Relaxed surfaces of AsS3GeF (C2/m)

Miller indices refer to the conventional cell with roughly a = 6.1 Å, b = 10.6 Å, c = 18.9 Å, beta = 77.8°. A slab's termination, or an adsorbate's site, needn't be the most stable one. Unless it was free, the lattice is the bulk crystal's, which may come from another functional.

A (001) slab (4 As, 4 F, 4 Ge and 12 S atoms), relaxed in r2SCAN+rVV10:
24
Lattice="6.1094 0 0 3.0547 5.3517 0 0 0 28.0772" pbc="T T F"
As 4.157 1.761 6.886
As 7.212 3.591 6.886
S 3.435 0 8.121
S 6.084 2.012 8.057
S 3.03 3.34 8.057
S 0.997 0 11.133
S 4.055 1.768 11.434
S 7.11 3.584 11.434
Ge 6.154 1.726 12.129
Ge 3.1 3.625 12.129
F 6.135 1.414 13.828
F 3.08 3.938 13.828
F 2.635 1.414 14.25
F 5.69 3.938 14.25
Ge 2.616 1.726 15.948
Ge 5.67 3.625 15.948
S 4.715 1.768 16.643
S 7.77 3.584 16.643
S 1.663 0 16.944
S 5.334 0 19.956
S 2.685 2.012 20.021
S 5.74 3.34 20.021
As 4.613 1.761 21.191
As 7.667 3.591 21.191

A (001) slab (4 As, 4 F, 4 Ge and 12 S atoms), relaxed in r2SCAN+rVV10:
24
Lattice="6.1094 0 0 3.0547 5.3517 0 0 0 30.1504" pbc="T T F"
F 2.523 1.631 6.91
F 5.578 3.721 6.91
Ge 2.605 1.752 8.618
Ge 5.659 3.6 8.618
S 4.699 1.748 9.331
S 7.754 3.604 9.331
S 1.635 0 9.562
S 5.301 0 12.541
S 2.614 1.985 12.711
S 5.669 3.367 12.711
As 4.579 1.722 13.829
As 7.634 3.63 13.829
As 6.851 1.722 16.321
As 3.796 3.63 16.321
S 2.707 1.985 17.439
S 5.761 3.367 17.439
S 0.02 0 17.609
S 3.686 0 20.589
S 6.731 1.748 20.82
S 3.676 3.604 20.82
Ge 2.716 1.752 21.533
Ge 5.771 3.6 21.533
F 2.798 1.631 23.24
F 5.853 3.721 23.24

A (001) slab (8 As, 8 F, 8 Ge and 24 S atoms), relaxed in r2SCAN+rVV10 with the first 24 atoms held:
48
Lattice="6.1094 0 0 3.0547 5.3517 0 0 0 46.8015" pbc="T T F"
As 6.848 1.721 16.312
As 3.793 3.631 16.312
S 2.706 1.983 17.427
S 5.761 3.368 17.427
S 0.018 0 17.602
S 3.666 0 20.507
S 6.723 1.769 20.8
S 3.668 3.582 20.8
Ge 2.712 1.727 21.501
Ge 5.766 3.625 21.501
F 2.686 1.414 23.2
F 5.741 3.938 23.2
F 5.295 1.414 23.601
F 8.35 3.938 23.601
Ge 5.27 1.727 25.301
Ge 2.215 3.625 25.301
S 1.259 1.769 26.001
S 4.313 3.582 26.001
S 4.316 0 26.295
S 1.854 0 29.199
S 5.275 1.983 29.375
S 2.221 3.368 29.375
As 1.133 1.721 30.489
As 4.188 3.631 30.489
F 2.523 1.631 6.91
F 5.578 3.721 6.91
Ge 2.605 1.752 8.618
Ge 5.659 3.6 8.618
S 4.699 1.748 9.331
S 7.754 3.604 9.331
S 1.635 0 9.562
S 5.301 0 12.541
S 2.614 1.985 12.711
S 5.669 3.367 12.711
As 4.579 1.722 13.829
As 7.634 3.63 13.829
As 3.402 1.722 32.972
As 6.457 3.63 32.972
S 5.367 1.985 34.09
S 2.312 3.367 34.09
S 2.68 0 34.26
S 0.237 0 37.24
S 3.282 1.748 37.471
S 6.336 3.604 37.471
Ge 5.377 1.752 38.184
Ge 2.322 3.6 38.184
F 5.458 1.631 39.891
F 2.404 3.721 39.891

A (001) slab (8 As, 8 F, 8 Ge and 24 S atoms), relaxed in r2SCAN+rVV10 with the first 28 atoms held:
48
Lattice="6.1094 0 0 3.0547 5.3517 0 0 0 44.7283" pbc="T T F"
F 6.135 1.414 13.838
F 3.08 3.938 13.838
F 2.635 1.414 14.239
F 5.69 3.938 14.239
Ge 2.609 1.727 15.938
Ge 5.664 3.625 15.938
S 4.708 1.769 16.639
S 7.762 3.582 16.639
S 1.655 0 16.932
S 5.303 0 19.837
S 2.615 1.983 20.012
S 5.67 3.368 20.012
As 4.582 1.721 21.127
As 7.637 3.631 21.127
As 6.848 1.721 23.601
As 3.793 3.631 23.601
S 2.706 1.983 24.716
S 5.761 3.368 24.716
S 0.018 0 24.891
S 3.666 0 27.796
S 6.723 1.769 28.089
S 3.668 3.582 28.089
Ge 2.712 1.727 28.79
Ge 5.766 3.625 28.79
F 2.686 1.414 30.489
F 5.741 3.938 30.489
F 5.295 1.414 30.89
F 8.35 3.938 30.89
As 4.183 1.761 6.904
As 7.237 3.591 6.904
S 3.461 0 8.138
S 6.109 2.014 8.076
S 3.054 3.338 8.076
S 1.004 0 11.142
S 4.063 1.77 11.439
S 7.118 3.582 11.439
Ge 6.162 1.726 12.139
Ge 3.107 3.626 12.139
Ge 5.268 1.726 32.589
Ge 2.214 3.626 32.589
S 1.257 1.77 33.289
S 4.312 3.582 33.289
S 4.317 0 33.586
S 1.86 0 36.59
S 5.322 2.014 36.652
S 2.267 3.338 36.652
As 1.138 1.761 37.824
As 4.193 3.591 37.824
